Relaxed structures: I-4 Cu2ZnSnSe4(100) on P-4m2 Ga2AsP(100) [zincblende (110)]

1 cell of Cu2ZnSnSe4(100) on 3 of Ga2AsP(100), with [010] along [001]; the film is strained by +3.6% and −2.1% in the plane and −0.9% along its normal. The learned potential PET-MAD placed the film on the substrate, for up to three pairs of terminations. DFT then relaxed up to 6 Å on each side of the interface, with the rest of the substrate held and the rest of the film rigid, and the same atoms of each slab alone.

The interface (18 As, 16 Cu, 36 Ga, 18 P, 32 Se, 8 Sn and 8 Zn atoms), relaxed in r2SCAN+rVV10:
136
Lattice="0 5.5611 0 -11.7367 0 0 0 0 60.48" pbc="T T F"
As -7.824 0.17 7.383
As -3.912 0.17 7.383
As 0 0.17 7.383
Ga -9.781 4.547 8.119
Ga -5.869 4.547 8.119
Ga -1.956 4.547 8.119
Ga -11.73 1.435 9.505
Ga -7.818 1.435 9.505
Ga -3.906 1.435 9.505
P -9.775 2.784 9.652
P -5.863 2.784 9.652
P -1.951 2.784 9.652
As -11.733 0.038 11.545
As -7.821 0.038 11.545
As -3.908 0.038 11.545
Ga -9.776 4.15 11.603
Ga -5.864 4.15 11.603
Ga -1.952 4.15 11.603
Ga -7.824 1.439 13.53
Ga -3.912 1.439 13.53
Ga 0 1.439 13.53
P -9.781 2.781 13.53
P -5.868 2.781 13.53
P -1.956 2.781 13.53
As -7.824 0 15.486
As -3.912 0 15.486
As 0 0 15.486
Ga -9.781 4.122 15.486
Ga -5.868 4.122 15.486
Ga -1.956 4.122 15.486
Ga -7.824 1.439 17.442
Ga -3.912 1.439 17.442
Ga 0 1.439 17.442
P -9.781 2.781 17.442
P -5.868 2.781 17.442
P -1.956 2.781 17.442
As -7.824 0 19.398
As -3.912 0 19.398
As 0 0 19.398
Ga -9.781 4.122 19.398
Ga -5.868 4.122 19.398
Ga -1.956 4.122 19.398
Ga -7.824 1.439 21.355
Ga -3.912 1.439 21.355
Ga 0 1.439 21.355
P -9.781 2.781 21.355
P -5.868 2.781 21.355
P -1.956 2.781 21.355
As -7.824 0 23.311
As -3.912 0 23.311
As 0 0 23.311
Ga -9.781 4.122 23.311
Ga -5.868 4.122 23.311
Ga -1.956 4.122 23.311
P -9.787 2.758 25.225
P -5.849 2.758 25.235
Ga -7.816 1.43 25.259
Ga -3.884 1.418 25.303
Ga -0.029 1.448 25.257
P -1.961 2.806 25.317
Ga -9.795 4.129 27.136
Ga -5.852 4.086 27.178
As -7.821 5.532 27.191
As -0.007 5.557 27.22
As -3.902 5.527 27.305
Ga -1.954 4.092 27.354
Ga -11.598 1.773 28.825
Ga -8.055 1.58 28.981
P -5.831 2.593 29.019
P -9.795 3.116 29.208
Ga -3.782 1.403 29.276
P -1.879 2.781 29.406
Se -6.413 4.144 30.603
Se -8.41 0.716 31.154
Cu -1.718 2.978 31.621
Sn -4.45 0.112 31.653
Zn -7.477 2.614 32.248
Cu -10.356 0.209 32.282
Se -0.44 1.359 33.05
Se -3.094 4.036 33.212
Se -9.002 4.127 33.409
Se -5.882 1.269 33.527
Zn -1.664 5.418 34.647
Sn -10.535 2.597 34.719
Cu -4.444 2.724 34.732
Cu -7.459 5.442 34.752
Se -6.06 3.968 36.019
Se -3.001 1.357 36.07
Se -8.93 1.184 36.16
Se -0.241 4.114 36.208
Zn -7.524 2.675 37.518
Cu -1.65 2.673 37.518
Cu -10.455 5.454 37.509
Sn -4.588 5.453 37.51
Se -0.243 1.222 38.819
Se -8.933 4.172 38.868
Se -6.11 1.333 39.022
Se -3.061 3.965 38.974
Sn -10.456 2.673 40.324
Cu -4.587 2.674 40.322
Cu -7.519 5.454 40.332
Zn -1.655 5.455 40.332
Se -6.112 4.003 41.633
Se -3.064 1.391 41.682
Se -8.93 1.184 41.788
Se -0.241 4.114 41.836
Zn -7.524 2.675 43.146
Cu -1.65 2.673 43.146
Cu -10.455 5.454 43.136
Sn -4.588 5.453 43.138
Se -0.243 1.222 44.447
Se -8.933 4.172 44.496
Se -6.11 1.333 44.65
Se -3.061 3.965 44.601
Sn -10.456 2.673 45.952
Cu -4.587 2.674 45.95
Cu -7.519 5.454 45.96
Zn -1.655 5.455 45.96
Se -3.064 1.391 47.31
Se -6.112 4.003 47.261
Se -8.93 1.184 47.415
Se -0.241 4.114 47.464
Cu -10.424 5.417 48.75
Sn -4.588 5.461 48.728
Zn -7.588 2.749 48.815
Cu -1.642 2.669 48.815
Se -0.177 1.196 50.039
Se -9.171 3.963 50.216
Se -3.07 4.051 50.194
Se -5.962 1.46 50.327
Cu -7.557 5.454 50.66
Cu -3.93 2.205 51.388
Zn -1.605 5.504 51.552
Sn -10.369 2.136 51.956
Se -0.816 3.527 52.971
Se -2.453 1.73 53.099

The strained slab of I-4 Cu2ZnSnSe4(100) alone (16 Cu, 32 Se, 8 Sn and 8 Zn atoms), relaxed in r2SCAN+rVV10:
64
Lattice="0 5.5611 0 -11.7367 0 0 0 0 35.84" pbc="T T F"
Se -8.303 0.821 6.6
Se -6.642 4.575 6.661
Sn -4.474 0.425 7.726
Zn -7.431 2.643 8.099
Cu -9.79 0.329 8.27
Cu -1.674 2.653 8.963
Se -0.077 1.082 9.296
Se -3.289 4.138 9.44
Se -8.913 4.069 9.47
Se -6.037 1.377 9.623
Zn -1.694 5.347 10.832
Cu -7.485 5.453 10.846
Sn -10.452 2.642 10.918
Cu -4.538 2.693 10.924
Se -3.019 1.362 12.222
Se -6.106 4.011 12.202
Se -8.919 1.168 12.34
Se -0.231 4.098 12.388
Zn -7.514 2.659 13.698
Cu -1.64 2.657 13.698
Cu -10.445 5.438 13.689
Sn -4.578 5.437 13.69
Se -0.233 1.206 14.999
Se -8.923 4.155 15.048
Se -6.1 1.317 15.202
Se -3.051 3.949 15.154
Sn -10.446 2.656 16.504
Cu -4.577 2.657 16.503
Cu -7.509 5.438 16.512
Zn -1.645 5.439 16.512
Se -6.102 3.987 17.813
Se -3.054 1.375 17.862
Se -8.919 1.168 17.968
Se -0.231 4.098 18.016
Zn -7.514 2.659 19.326
Cu -1.64 2.657 19.326
Cu -10.445 5.438 19.317
Sn -4.578 5.437 19.318
Se -0.233 1.206 20.627
Se -8.923 4.155 20.676
Se -6.1 1.317 20.83
Se -3.051 3.949 20.782
Sn -10.446 2.656 22.132
Cu -4.577 2.657 22.13
Cu -7.509 5.438 22.14
Zn -1.645 5.439 22.14
Se -6.102 3.987 23.441
Se -3.054 1.375 23.49
Se -8.919 1.168 23.595
Se -0.231 4.098 23.644
Cu -10.414 5.401 24.93
Sn -4.578 5.445 24.908
Zn -7.578 2.733 24.995
Cu -1.632 2.653 24.995
Se -0.167 1.18 26.219
Se -9.161 3.947 26.396
Se -3.06 4.035 26.374
Se -5.952 1.444 26.507
Cu -7.547 5.438 26.84
Cu -3.92 2.189 27.568
Zn -1.595 5.488 27.732
Sn -10.359 2.12 28.136
Se -0.806 3.511 29.151
Se -2.443 1.714 29.279

The interface (18 As, 16 Cu, 36 Ga, 18 P, 32 Se, 8 Sn and 8 Zn atoms), relaxed in r2SCAN+rVV10:
136
Lattice="0 5.5611 0 -11.7367 0 0 0 0 60.48" pbc="T T F"
P -9.78 2.947 7.453
P -5.868 2.947 7.453
P -1.956 2.947 7.453
Ga -7.826 1.808 7.994
Ga -3.914 1.808 7.994
Ga -0.001 1.808 7.994
Ga -9.775 4.116 9.521
Ga -5.863 4.116 9.521
Ga -1.951 4.116 9.521
As -11.732 5.553 9.564
As -7.82 5.553 9.564
As -3.907 5.553 9.564
Ga -11.735 1.444 11.535
Ga -7.823 1.444 11.535
Ga -3.91 1.444 11.535
P -9.779 2.796 11.521
P -5.867 2.796 11.521
P -1.955 2.796 11.521
As -7.824 0 13.482
As -3.912 0 13.482
As 0 0 13.482
Ga -9.781 4.122 13.482
Ga -5.868 4.122 13.482
Ga -1.956 4.122 13.482
Ga -7.824 1.439 15.438
Ga -3.912 1.439 15.438
Ga 0 1.439 15.438
P -9.781 2.781 15.438
P -5.868 2.781 15.438
P -1.956 2.781 15.438
As -7.824 0 17.395
As -3.912 0 17.395
As 0 0 17.395
Ga -9.781 4.122 17.395
Ga -5.868 4.122 17.395
Ga -1.956 4.122 17.395
Ga -7.824 1.439 19.351
Ga -3.912 1.439 19.351
Ga 0 1.439 19.351
P -9.781 2.781 19.351
P -5.868 2.781 19.351
P -1.956 2.781 19.351
As -7.824 0 21.307
As -3.912 0 21.307
As 0 0 21.307
Ga -9.781 4.122 21.307
Ga -5.868 4.122 21.307
Ga -1.956 4.122 21.307
Ga -7.824 1.439 23.263
Ga -3.912 1.439 23.263
Ga 0 1.439 23.263
P -9.781 2.781 23.263
P -5.868 2.781 23.263
P -1.956 2.781 23.263
As -7.816 0.011 25.235
As -3.907 0.008 25.245
As -0.01 0.03 25.241
Ga -5.851 4.128 25.219
Ga -1.952 4.14 25.177
Ga -9.799 4.15 25.18
P -9.817 2.801 27.095
P -1.974 2.765 27.103
Ga -7.836 1.533 27.159
P -5.804 2.761 27.188
Ga -3.885 1.392 27.259
Ga -0.016 1.422 27.263
Ga -1.882 4.457 28.679
As -7.848 5.402 28.91
Ga -10.002 4.228 28.957
Ga -5.691 4.247 29.005
As -3.801 0.182 29.419
As -0.059 0.213 29.378
Se -10.649 2.821 30.73
Se -7.369 0.814 31.008
Cu -3.43 1.135 31.606
Sn -6.215 4.072 31.776
Cu -0.343 4.109 32.04
Zn -9.271 1.673 32.241
Se -2.152 2.865 32.915
Se -10.752 0.041 33.281
Se -4.791 0.147 33.298
Se -7.78 3.028 33.59
Sn -0.574 1.565 34.624
Zn -3.38 4.261 34.613
Cu -6.254 1.509 34.651
Cu -9.336 4.418 34.795
Se -7.823 0.248 35.992
Se -4.783 2.811 36.026
Se -10.707 2.991 36.115
Se -2.019 0.061 36.163
Zn -9.301 1.501 37.473
Cu -3.428 1.502 37.473
Sn -6.365 4.283 37.465
Cu -0.496 4.282 37.464
Se -10.71 0.004 38.823
Se -2.021 2.953 38.774
Se -4.838 0.21 38.929
Se -7.887 2.842 38.977
Cu -6.364 1.502 40.278
Sn -0.497 1.503 40.279
Cu -9.296 4.283 40.287
Zn -3.433 4.281 40.287
Se -7.889 0.173 41.588
Se -4.842 2.784 41.637
Se -10.707 2.991 41.743
Se -2.019 0.061 41.791
Zn -9.301 1.501 43.101
Cu -3.428 1.502 43.101
Sn -6.365 4.283 43.093
Cu -0.496 4.282 43.092
Se -2.021 2.953 44.402
Se -10.71 0.004 44.451
Se -4.838 0.21 44.557
Se -7.887 2.842 44.605
Cu -6.364 1.502 45.905
Sn -0.497 1.503 45.907
Cu -9.296 4.283 45.915
Zn -3.433 4.281 45.915
Se -7.889 0.173 47.216
Se -4.842 2.784 47.265
Se -2.019 0.061 47.419
Se -10.707 2.991 47.37
Sn -6.365 4.276 48.683
Cu -0.465 4.32 48.705
Zn -9.365 1.426 48.77
Cu -3.42 1.506 48.77
Se -1.954 2.979 49.995
Se -4.847 0.124 50.149
Se -10.948 0.212 50.171
Se -7.739 2.715 50.282
Cu -9.334 4.283 50.615
Cu -5.707 1.97 51.343
Zn -3.382 4.232 51.507
Sn -0.409 2.039 51.911
Se -2.594 0.648 52.926
Se -4.23 2.445 53.054

The interface (18 As, 16 Cu, 36 Ga, 18 P, 32 Se, 8 Sn and 8 Zn atoms), relaxed in r2SCAN+rVV10:
136
Lattice="0 5.5611 0 -11.7367 0 0 0 0 60.48" pbc="T T F"
As -7.824 0.17 7.26
As -3.912 0.17 7.26
As 0 0.17 7.26
Ga -9.781 4.547 7.995
Ga -5.869 4.547 7.995
Ga -1.956 4.547 7.995
Ga -11.73 1.435 9.382
Ga -7.818 1.435 9.382
Ga -3.906 1.435 9.382
P -9.775 2.784 9.529
P -5.863 2.784 9.529
P -1.951 2.784 9.529
As -11.733 0.038 11.421
As -7.821 0.038 11.421
As -3.908 0.038 11.421
Ga -9.776 4.15 11.479
Ga -5.864 4.15 11.479
Ga -1.952 4.15 11.479
Ga -7.824 1.439 13.406
Ga -3.912 1.439 13.406
Ga 0 1.439 13.406
P -9.781 2.781 13.406
P -5.868 2.781 13.406
P -1.956 2.781 13.406
As -7.824 0 15.363
As -3.912 0 15.363
As 0 0 15.363
Ga -9.781 4.122 15.363
Ga -5.868 4.122 15.363
Ga -1.956 4.122 15.363
Ga -7.824 1.439 17.319
Ga -3.912 1.439 17.319
Ga 0 1.439 17.319
P -9.781 2.781 17.319
P -5.868 2.781 17.319
P -1.956 2.781 17.319
As -7.824 0 19.275
As -3.912 0 19.275
As 0 0 19.275
Ga -9.781 4.122 19.275
Ga -5.868 4.122 19.275
Ga -1.956 4.122 19.275
Ga -7.824 1.439 21.231
Ga -3.912 1.439 21.231
Ga 0 1.439 21.231
P -9.781 2.781 21.231
P -5.868 2.781 21.231
P -1.956 2.781 21.231
As -7.824 0 23.187
As -3.912 0 23.187
As 0 0 23.187
Ga -9.781 4.122 23.187
Ga -5.868 4.122 23.187
Ga -1.956 4.122 23.187
Ga -7.762 1.429 25.15
Ga -0.03 1.482 25.092
P -9.755 2.737 25.072
P -1.997 2.783 25.127
Ga -3.959 1.402 25.192
P -5.866 2.82 25.235
Ga -9.762 4.16 26.917
As -11.731 0.004 26.993
Ga -1.98 4.145 27.07
As -7.805 5.559 27.141
As -3.951 5.552 27.199
Ga -5.878 4.044 27.352
Ga -0.065 1.664 28.716
P -9.793 2.952 28.945
Ga -7.858 1.546 29.007
Ga -3.773 1.509 29.117
P -1.933 2.966 29.058
P -5.832 2.701 29.5
Se -9.898 4.845 30.18
Se -2.586 0.236 30.798
Cu -6.954 2.184 31.418
Sn -0.986 2.226 31.899
Cu -10.633 4.047 32.273
Zn -3.949 4.83 32.458
Se -6.002 0.361 32.964
Se -8.769 2.752 33.026
Se -0.112 0.113 33.429
Se -3.02 2.933 33.474
Cu -4.556 1.433 34.571
Zn -10.276 1.453 34.612
Sn -7.363 4.327 34.584
Cu -1.534 4.292 34.774
Se -3.058 0.13 35.968
Se -11.65 3.018 35.999
Se -8.865 0.207 36.134
Se -5.816 2.839 36.085
Cu -7.342 1.547 37.434
Sn -1.474 1.546 37.436
Cu -10.274 4.327 37.443
Zn -4.41 4.329 37.444
Se -8.867 2.876 38.745
Se -5.819 0.265 38.793
Se -11.684 0.058 38.899
Se -2.996 2.988 38.947
Sn -7.343 4.327 40.249
Cu -1.474 4.328 40.248
Zn -10.279 1.548 40.258
Cu -4.405 1.547 40.257
Se -2.998 0.096 41.559
Se -11.688 3.045 41.607
Se -5.816 2.839 41.713
Se -8.865 0.207 41.761
Cu -7.342 1.547 43.062
Sn -1.474 1.546 43.063
Cu -10.274 4.327 43.071
Zn -4.41 4.329 43.072
Se -5.819 0.265 44.421
Se -8.867 2.876 44.373
Se -11.684 0.058 44.527
Se -2.996 2.988 44.575
Zn -10.279 1.548 45.885
Cu -4.405 1.547 45.885
Sn -7.343 4.327 45.877
Cu -1.474 4.328 45.876
Se -2.998 0.096 47.187
Se -11.688 3.045 47.235
Se -5.816 2.839 47.341
Se -8.865 0.207 47.389
Cu -7.363 1.565 48.695
Sn -1.492 1.571 48.687
Zn -4.42 4.337 48.717
Cu -10.334 4.374 48.722
Se -5.911 0.19 50.027
Se -8.791 3.001 49.992
Se -11.601 0.237 50.209
Se -3.155 2.829 50.264
Cu -1.512 4.321 50.579
Zn -9.593 1.269 51.349
Cu -5.082 1.826 51.436
Sn -7.247 4.277 51.758
Se -8.925 0.006 53.137
Se -5.681 3.069 53.222

The strained slab of I-4 Cu2ZnSnSe4(100) alone (16 Cu, 32 Se, 8 Sn and 8 Zn atoms), relaxed in r2SCAN+rVV10:
64
Lattice="0 5.5611 0 -11.7367 0 0 0 0 38.4" pbc="T T F"
Se -3.056 0.29 7.739
Se -11.527 2.799 7.656
Sn -1.391 1.601 9.099
Cu -11.01 4.069 9.452
Zn -3.737 4.604 9.541
Cu -7.389 1.569 10.264
Se -5.76 0.074 10.645
Se -9.043 3.057 10.566
Se -0.083 0.141 10.854
Se -2.925 2.861 10.873
Cu -4.491 1.494 12.135
Zn -10.289 1.551 12.137
Sn -7.384 4.286 12.17
Cu -1.517 4.301 12.174
Se -3.025 0.1 13.473
Se -11.696 3.042 13.523
Se -5.828 2.838 13.618
Se -8.877 0.206 13.666
Cu -7.354 1.546 14.967
Sn -1.486 1.545 14.968
Cu -10.286 4.327 14.976
Zn -4.422 4.328 14.976
Se -5.831 0.264 16.326
Se -8.879 2.876 16.278
Se -11.696 0.057 16.432
Se -3.008 2.987 16.48
Zn -10.291 1.547 17.79
Cu -4.417 1.546 17.79
Sn -7.355 4.326 17.782
Cu -1.485 4.327 17.781
Se -3.01 0.095 19.091
Se -11.7 3.044 19.14
Se -5.828 2.838 19.246
Se -8.877 0.206 19.294
Cu -7.354 1.546 20.595
Sn -1.486 1.545 20.596
Cu -10.286 4.327 20.604
Zn -4.422 4.328 20.604
Se -8.879 2.876 21.905
Se -5.831 0.264 21.954
Se -11.696 0.057 22.06
Se -3.008 2.987 22.108
Zn -10.291 1.547 23.418
Cu -4.417 1.546 23.418
Sn -7.355 4.326 23.41
Cu -1.485 4.327 23.409
Se -3.01 0.095 24.719
Se -11.7 3.044 24.768
Se -8.877 0.206 24.922
Se -5.828 2.838 24.874
Cu -7.375 1.564 26.228
Sn -1.504 1.57 26.22
Zn -4.432 4.336 26.25
Cu -10.346 4.373 26.254
Se -8.803 3 27.525
Se -5.923 0.189 27.56
Se -11.613 0.236 27.742
Se -3.167 2.829 27.797
Cu -1.524 4.32 28.112
Zn -9.605 1.268 28.882
Cu -5.094 1.825 28.969
Sn -7.259 4.276 29.291
Se -8.937 0.005 30.669
Se -5.693 3.068 30.755
